Relaxed structures from a DFT study of CH2CC(C)CHCHC adsorbed on Ni/Si-terminated NiSi(111)

They can include metastable forms and reference structures, such as a clean host or a free molecule. Learned potentials proposed many of the starting structures, and made any amorphous part.

A slab (C7H4Ni42Si48), relaxed in rev-vdW-DF2 with the first 51 atoms held:
101
Lattice="12.2077 0 0 -3.6401 9.4845 0 0 0 25" pbc="T T F"
Si 10.925 0.632 6
Si 5.643 3.794 6
Si 0.36 6.955 6
Ni 10.224 2.833 6.214
Ni 4.942 5.995 6.214
Ni -0.341 9.156 6.214
Si 5.426 0.475 6.349
Si 0.144 3.637 6.349
Si 7.069 6.798 6.349
Si 1.746 1.488 6.425
Si 8.671 4.65 6.425
Si 3.389 7.811 6.425
Ni 3.874 2.291 6.56
Ni -1.409 5.453 6.56
Ni 5.516 8.614 6.56
Si 8.455 1.331 6.774
Si 3.172 4.492 6.774
Si -2.11 7.654 6.774
Ni 6.365 2.25 7.511
Ni 1.083 5.412 7.511
Ni 8.008 8.573 7.511
Ni -0.119 1.743 7.78
Ni 6.806 4.905 7.78
Ni 1.523 8.066 7.78
Si 9.998 2.662 8.517
Si 4.716 5.824 8.517
Si -0.567 8.985 8.517
Ni 2.372 1.702 8.731
Ni 9.297 4.863 8.731
Ni 4.015 8.025 8.731
Si 6.102 0.357 8.942
Si 4.499 2.505 8.866
Si 0.82 3.518 8.942
Si -0.783 5.667 8.866
Si 7.745 6.68 8.942
Si 6.142 8.828 8.866
Ni 8.229 1.16 9.077
Ni 2.947 4.321 9.077
Ni -2.336 7.483 9.077
Si 0.603 0.2 9.291
Si 7.528 3.361 9.291
Si 2.246 6.522 9.291
Ni 10.721 1.119 10.028
Ni 5.438 4.28 10.028
Ni 0.156 7.441 10.028
Ni 4.236 0.612 10.296
Ni -1.046 3.773 10.296
Ni 5.879 6.934 10.296
Si 2.147 1.531 11.033
Si 9.072 4.692 11.033
Si 3.789 7.854 11.033
Ni 8.38 6.884 11.208
Ni 6.691 0.565 11.283
Ni 1.382 3.746 11.335
Si 8.838 1.314 11.394
Si 3.566 4.492 11.413
Si -1.689 7.731 11.42
Si 5.22 2.394 11.453
Si -0.162 5.564 11.469
Si 6.817 8.685 11.482
Ni 0.383 0.011 11.564
Ni 7.359 3.203 11.599
Ni 2.019 6.306 11.552
Si -0.31 2.219 11.816
Si 6.603 5.398 11.792
Si 1.301 8.525 11.806
Ni 9.79 3.095 12.466
Ni 2.835 0.02 12.62
Ni 3.339 2.538 12.739
Ni 4.427 6.256 12.666
Ni -2.033 5.862 12.823
Ni 4.912 8.891 12.833
Ni 0.418 5.954 13.634
Si 8.149 6.655 13.584
Si 6.555 0.26 13.669
Ni 5.937 2.528 13.655
Si 1.109 3.781 13.685
Ni 7.34 8.877 13.712
Si 2.55 6.762 13.83
Si 0.891 0.084 13.951
Si 9.438 1.198 13.991
Ni -0.578 1.886 14.019
Si 4.326 4.229 13.975
Ni 6.439 5.051 13.982
Ni 1.039 8.364 14.029
Si -1.139 7.658 14.071
Si 8.044 3.338 14.171
Si 4.252 1.093 14.315
Si 5.824 7.255 14.312
Si 10.317 4.239 14.395
C 2.696 3.473 14.573
C -0.25 3.607 15.048
C 2.619 2.675 15.783
C 3.719 1.731 16.026
C 0.198 3.16 16.31
C 1.474 2.626 16.589
H -0.525 3.156 17.135
C 4.234 1.347 17.208
H 4.981 0.552 17.271
H 1.565 2.058 17.52
H 3.946 1.827 18.148

A slab (C7H4Ni42Si48), relaxed in rev-vdW-DF2 with the first 51 atoms held:
101
Lattice="12.2077 0 0 -3.6401 9.4845 0 0 0 25" pbc="T T F"
Si 10.925 0.632 6
Si 5.643 3.794 6
Si 0.36 6.955 6
Ni 10.224 2.833 6.214
Ni 4.942 5.995 6.214
Ni -0.341 9.156 6.214
Si 5.426 0.475 6.349
Si 0.144 3.637 6.349
Si 7.069 6.798 6.349
Si 1.746 1.488 6.425
Si 8.671 4.65 6.425
Si 3.389 7.811 6.425
Ni 3.874 2.291 6.56
Ni -1.409 5.453 6.56
Ni 5.516 8.614 6.56
Si 8.455 1.331 6.774
Si 3.172 4.492 6.774
Si -2.11 7.654 6.774
Ni 6.365 2.25 7.511
Ni 1.083 5.412 7.511
Ni 8.008 8.573 7.511
Ni -0.119 1.743 7.78
Ni 6.806 4.905 7.78
Ni 1.523 8.066 7.78
Si 9.998 2.662 8.517
Si 4.716 5.824 8.517
Si -0.567 8.985 8.517
Ni 2.372 1.702 8.731
Ni 9.297 4.863 8.731
Ni 4.015 8.025 8.731
Si 6.102 0.357 8.942
Si 4.499 2.505 8.866
Si 0.82 3.518 8.942
Si -0.783 5.667 8.866
Si 7.745 6.68 8.942
Si 6.142 8.828 8.866
Ni 8.229 1.16 9.077
Ni 2.947 4.321 9.077
Ni -2.336 7.483 9.077
Si 0.603 0.2 9.291
Si 7.528 3.361 9.291
Si 2.246 6.522 9.291
Ni 10.721 1.119 10.028
Ni 5.438 4.28 10.028
Ni 0.156 7.441 10.028
Ni 4.236 0.612 10.296
Ni -1.046 3.773 10.296
Ni 5.879 6.934 10.296
Si 2.147 1.531 11.033
Si 9.072 4.692 11.033
Si 3.789 7.854 11.033
Ni 6.711 0.567 11.226
Ni 1.454 3.719 11.261
Ni 8.339 6.867 11.319
Si 8.847 1.332 11.406
Si 3.597 4.518 11.427
Si -0.061 5.537 11.414
Si -1.73 7.68 11.384
Si 5.181 2.375 11.513
Si 6.798 8.696 11.507
Ni 0.378 0.013 11.595
Ni 7.323 3.196 11.608
Ni 2.033 6.325 11.586
Si -0.288 2.223 11.74
Si 6.533 5.374 11.816
Si 1.332 8.554 11.802
Ni 9.823 3.092 12.488
Ni 4.47 6.34 12.569
Ni -0.806 9.464 12.58
Ni -1.936 5.668 12.699
Ni 3.305 2.657 12.869
Ni 4.903 8.976 12.883
Si 6.496 0.27 13.629
Si 8.237 6.654 13.639
Ni 5.749 2.571 13.749
Si 1.249 3.445 13.67
Ni 0.405 5.656 13.695
Ni 7.364 8.872 13.757
Si 0.978 0.227 13.916
Ni -0.53 1.857 13.905
Si 7.932 3.269 13.938
Si -1.107 7.471 13.883
Si 9.469 1.289 14.042
Si 2.529 6.397 13.955
Ni 1.066 8.207 13.998
Si 4.194 4.452 14.096
Ni 6.343 5.192 14.082
Si 4.171 0.96 14.28
Si -1.133 4.046 14.268
Si 5.713 7.35 14.276
C 8.273 4.992 14.711
C -2.962 7.944 14.697
C 9.127 5.153 15.826
C 10.194 4.154 15.982
C -2.916 7.635 16.121
C 9.271 6.355 16.612
H -2.698 8.445 16.827
H -0.784 2.813 17.081
C 10.563 3.485 17.086
H 9.579 6.207 17.652
H 10.001 3.564 18.022

A slab (C7H4Ni42Si48), relaxed in rev-vdW-DF2 with the first 51 atoms held:
101
Lattice="12.2077 0 0 -3.6401 9.4845 0 0 0 25" pbc="T T F"
Si 10.925 0.632 6
Si 5.643 3.794 6
Si 0.36 6.955 6
Ni 10.224 2.833 6.214
Ni 4.942 5.995 6.214
Ni -0.341 9.156 6.214
Si 5.426 0.475 6.349
Si 0.144 3.637 6.349
Si 7.069 6.798 6.349
Si 1.746 1.488 6.425
Si 8.671 4.65 6.425
Si 3.389 7.811 6.425
Ni 3.874 2.291 6.56
Ni -1.409 5.453 6.56
Ni 5.516 8.614 6.56
Si 8.455 1.331 6.774
Si 3.172 4.492 6.774
Si -2.11 7.654 6.774
Ni 6.365 2.25 7.511
Ni 1.083 5.412 7.511
Ni 8.008 8.573 7.511
Ni -0.119 1.743 7.78
Ni 6.806 4.905 7.78
Ni 1.523 8.066 7.78
Si 9.998 2.662 8.517
Si 4.716 5.824 8.517
Si -0.567 8.985 8.517
Ni 2.372 1.702 8.731
Ni 9.297 4.863 8.731
Ni 4.015 8.025 8.731
Si 6.102 0.357 8.942
Si 4.499 2.505 8.866
Si 0.82 3.518 8.942
Si -0.783 5.667 8.866
Si 7.745 6.68 8.942
Si 6.142 8.828 8.866
Ni 8.229 1.16 9.077
Ni 2.947 4.321 9.077
Ni -2.336 7.483 9.077
Si 0.603 0.2 9.291
Si 7.528 3.361 9.291
Si 2.246 6.522 9.291
Ni 10.721 1.119 10.028
Ni 5.438 4.28 10.028
Ni 0.156 7.441 10.028
Ni 4.236 0.612 10.296
Ni -1.046 3.773 10.296
Ni 5.879 6.934 10.296
Si 2.147 1.531 11.033
Si 9.072 4.692 11.033
Si 3.789 7.854 11.033
Ni 1.442 3.713 11.226
Ni 6.707 0.561 11.268
Ni 8.353 6.899 11.252
Si 8.869 1.377 11.434
Si 5.171 2.394 11.446
Si 3.587 4.541 11.395
Si -0.054 5.543 11.428
Si -1.685 7.691 11.44
Si 6.802 8.708 11.489
Ni 0.406 0.004 11.613
Ni 7.319 3.18 11.579
Ni 2.037 6.327 11.571
Si -0.336 2.218 11.794
Si 6.617 5.383 11.796
Si 1.298 8.544 11.86
Ni 4.533 6.342 12.506
Ni 9.763 3.166 12.628
Ni -1.936 5.697 12.61
Ni 2.84 0.02 12.651
Ni 3.268 2.713 12.801
Ni 4.896 8.983 12.867
Ni 5.751 2.68 13.649
Si 1.238 3.444 13.614
Si 8.088 6.671 13.629
Si 6.518 0.407 13.652
Ni 0.483 5.782 13.698
Ni 7.361 8.945 13.703
Si 2.659 6.532 13.851
Si 0.919 0.307 13.978
Ni -0.569 1.979 14.035
Si 7.867 3.37 13.966
Si 4.191 4.499 14.028
Ni 6.395 5.134 14.011
Si 9.445 1.287 14.068
Ni 1.148 8.318 14.113
Si 4.188 1.215 14.221
Si -1.08 4.178 14.288
Si 5.777 7.339 14.306
Si -1.955 6.898 14.467
C -1.383 8.638 14.662
C -0.866 5.718 15.369
C -0.309 8.793 15.643
C 0.294 6.286 15.932
C 3.702 0.713 15.953
C 0.494 7.725 16.128
H 1.061 5.644 16.382
H 1.277 8.009 16.836
C 3.805 1.288 17.155
H 4.142 2.321 17.261
H 3.552 0.748 18.073

A slab (C7H4Ni42Si48), relaxed in rev-vdW-DF2 with the first 51 atoms held:
101
Lattice="12.2077 0 0 -3.6401 9.4845 0 0 0 25" pbc="T T F"
Si 10.925 0.632 6
Si 5.643 3.794 6
Si 0.36 6.955 6
Ni 10.224 2.833 6.214
Ni 4.942 5.995 6.214
Ni -0.341 9.156 6.214
Si 5.426 0.475 6.349
Si 0.144 3.637 6.349
Si 7.069 6.798 6.349
Si 1.746 1.488 6.425
Si 8.671 4.65 6.425
Si 3.389 7.811 6.425
Ni 3.874 2.291 6.56
Ni -1.409 5.453 6.56
Ni 5.516 8.614 6.56
Si 8.455 1.331 6.774
Si 3.172 4.492 6.774
Si -2.11 7.654 6.774
Ni 6.365 2.25 7.511
Ni 1.083 5.412 7.511
Ni 8.008 8.573 7.511
Ni -0.119 1.743 7.78
Ni 6.806 4.905 7.78
Ni 1.523 8.066 7.78
Si 9.998 2.662 8.517
Si 4.716 5.824 8.517
Si -0.567 8.985 8.517
Ni 2.372 1.702 8.731
Ni 9.297 4.863 8.731
Ni 4.015 8.025 8.731
Si 6.102 0.357 8.942
Si 4.499 2.505 8.866
Si 0.82 3.518 8.942
Si -0.783 5.667 8.866
Si 7.745 6.68 8.942
Si 6.142 8.828 8.866
Ni 8.229 1.16 9.077
Ni 2.947 4.321 9.077
Ni -2.336 7.483 9.077
Si 0.603 0.2 9.291
Si 7.528 3.361 9.291
Si 2.246 6.522 9.291
Ni 10.721 1.119 10.028
Ni 5.438 4.28 10.028
Ni 0.156 7.441 10.028
Ni 4.236 0.612 10.296
Ni -1.046 3.773 10.296
Ni 5.879 6.934 10.296
Si 2.147 1.531 11.033
Si 9.072 4.692 11.033
Si 3.789 7.854 11.033
Ni 6.724 0.552 11.226
Ni 1.428 3.737 11.251
Ni 8.348 6.884 11.268
Si 8.869 1.38 11.395
Si 5.229 2.381 11.429
Si 3.597 4.529 11.44
Si -1.696 7.7 11.434
Si 6.813 8.717 11.446
Si -0.124 5.547 11.489
Ni 0.394 0.019 11.579
Ni 7.319 3.165 11.571
Ni 2.048 6.327 11.613
Si -0.308 2.222 11.796
Si 1.306 8.542 11.794
Si 6.58 5.382 11.861
Ni 9.815 3.181 12.507
Ni 2.837 0.005 12.628
Ni 3.346 2.536 12.61
Ni 4.482 6.343 12.652
Ni 4.91 9.037 12.801
Ni -2.03 5.823 12.867
Si 6.52 0.284 13.613
Si 1.162 3.511 13.629
Ni 7.392 9.003 13.649
Ni 5.764 2.622 13.699
Ni 0.435 5.785 13.703
Si 8.16 6.731 13.652
Si 7.94 3.372 13.851
Si 0.941 0.209 13.966
Si 9.473 1.338 14.028
Ni -0.53 1.973 14.012
Si 2.561 6.631 13.978
Ni 1.073 8.303 14.035
Ni 6.429 5.157 14.114
Si -1.12 7.611 14.068
Si 5.828 7.54 14.222
Si 4.201 1.017 14.289
Si -1.149 4.178 14.306
Si 3.327 3.737 14.466
C 3.9 5.477 14.661
C 4.413 2.557 15.371
C 4.972 5.632 15.644
C 5.572 3.124 15.935
C 5.343 7.036 15.953
C 5.774 4.563 16.131
H 6.338 2.481 16.386
H 6.556 4.847 16.84
C 5.448 7.61 17.156
H 5.791 8.642 17.262
H 5.191 7.072 18.073

A slab (C7H4Ni42Si48), relaxed in rev-vdW-DF2 with the first 51 atoms held:
101
Lattice="12.2077 0 0 -3.6401 9.4845 0 0 0 25" pbc="T T F"
Si 10.925 0.632 6
Si 5.643 3.794 6
Si 0.36 6.955 6
Ni 10.224 2.833 6.214
Ni 4.942 5.995 6.214
Ni -0.341 9.156 6.214
Si 5.426 0.475 6.349
Si 0.144 3.637 6.349
Si 7.069 6.798 6.349
Si 1.746 1.488 6.425
Si 8.671 4.65 6.425
Si 3.389 7.811 6.425
Ni 3.874 2.291 6.56
Ni -1.409 5.453 6.56
Ni 5.516 8.614 6.56
Si 8.455 1.331 6.774
Si 3.172 4.492 6.774
Si -2.11 7.654 6.774
Ni 6.365 2.25 7.511
Ni 1.083 5.412 7.511
Ni 8.008 8.573 7.511
Ni -0.119 1.743 7.78
Ni 6.806 4.905 7.78
Ni 1.523 8.066 7.78
Si 9.998 2.662 8.517
Si 4.716 5.824 8.517
Si -0.567 8.985 8.517
Ni 2.372 1.702 8.731
Ni 9.297 4.863 8.731
Ni 4.015 8.025 8.731
Si 6.102 0.357 8.942
Si 4.499 2.505 8.866
Si 0.82 3.518 8.942
Si -0.783 5.667 8.866
Si 7.745 6.68 8.942
Si 6.142 8.828 8.866
Ni 8.229 1.16 9.077
Ni 2.947 4.321 9.077
Ni -2.336 7.483 9.077
Si 0.603 0.2 9.291
Si 7.528 3.361 9.291
Si 2.246 6.522 9.291
Ni 10.721 1.119 10.028
Ni 5.438 4.28 10.028
Ni 0.156 7.441 10.028
Ni 4.236 0.612 10.296
Ni -1.046 3.773 10.296
Ni 5.879 6.934 10.296
Si 2.147 1.531 11.033
Si 9.072 4.692 11.033
Si 3.789 7.854 11.033
Ni 6.726 0.56 11.207
Ni 8.372 6.894 11.207
Ni 1.41 3.689 11.302
Si 8.864 1.357 11.392
Si 5.191 2.385 11.441
Si 3.569 4.484 11.42
Si -0.139 5.544 11.447
Si -1.714 7.718 11.406
Si 6.836 8.695 11.468
Ni 7.309 3.174 11.576
Ni 2.031 6.301 11.563
Ni 0.399 0.055 11.652
Si -0.406 2.244 11.841
Si 6.624 5.398 11.791
Si 1.344 8.534 11.84
Ni 4.493 6.287 12.524
Ni 9.702 3.161 12.56
Ni -0.746 9.458 12.556
Ni 3.306 2.577 12.822
Ni -2.025 5.83 12.834
Ni 4.936 8.928 12.792
Si 6.633 0.36 13.556
Si 8.152 6.629 13.61
Ni 5.737 2.582 13.688
Si 1.216 3.521 13.663
Ni 0.429 5.657 13.698
Ni 7.311 8.912 13.697
Si 2.592 6.236 13.937
Si -0.932 7.497 13.922
Si 0.821 0.299 14.025
Si 7.846 3.327 13.951
Si 4.216 4.389 14.012
Ni 6.385 5.069 13.981
Si 9.313 1.235 14.062
Ni 11.389 2.029 14.06
Ni 1.288 8.138 14.124
Si 4.332 0.94 14.181
Si 5.823 7.271 14.227
Si -1.25 4.228 14.287
C 1.07 2.009 14.769
C -1.729 8.719 15.077
C 0.534 9.351 15.763
C -0.924 9.388 15.983
C 1.492 2.051 16.148
H 2.596 8.908 16.257
C 1.545 8.63 16.353
C 2.264 1.075 16.724
H 1.306 2.964 16.728
H 1.308 7.88 17.114
H 2.708 1.261 17.706
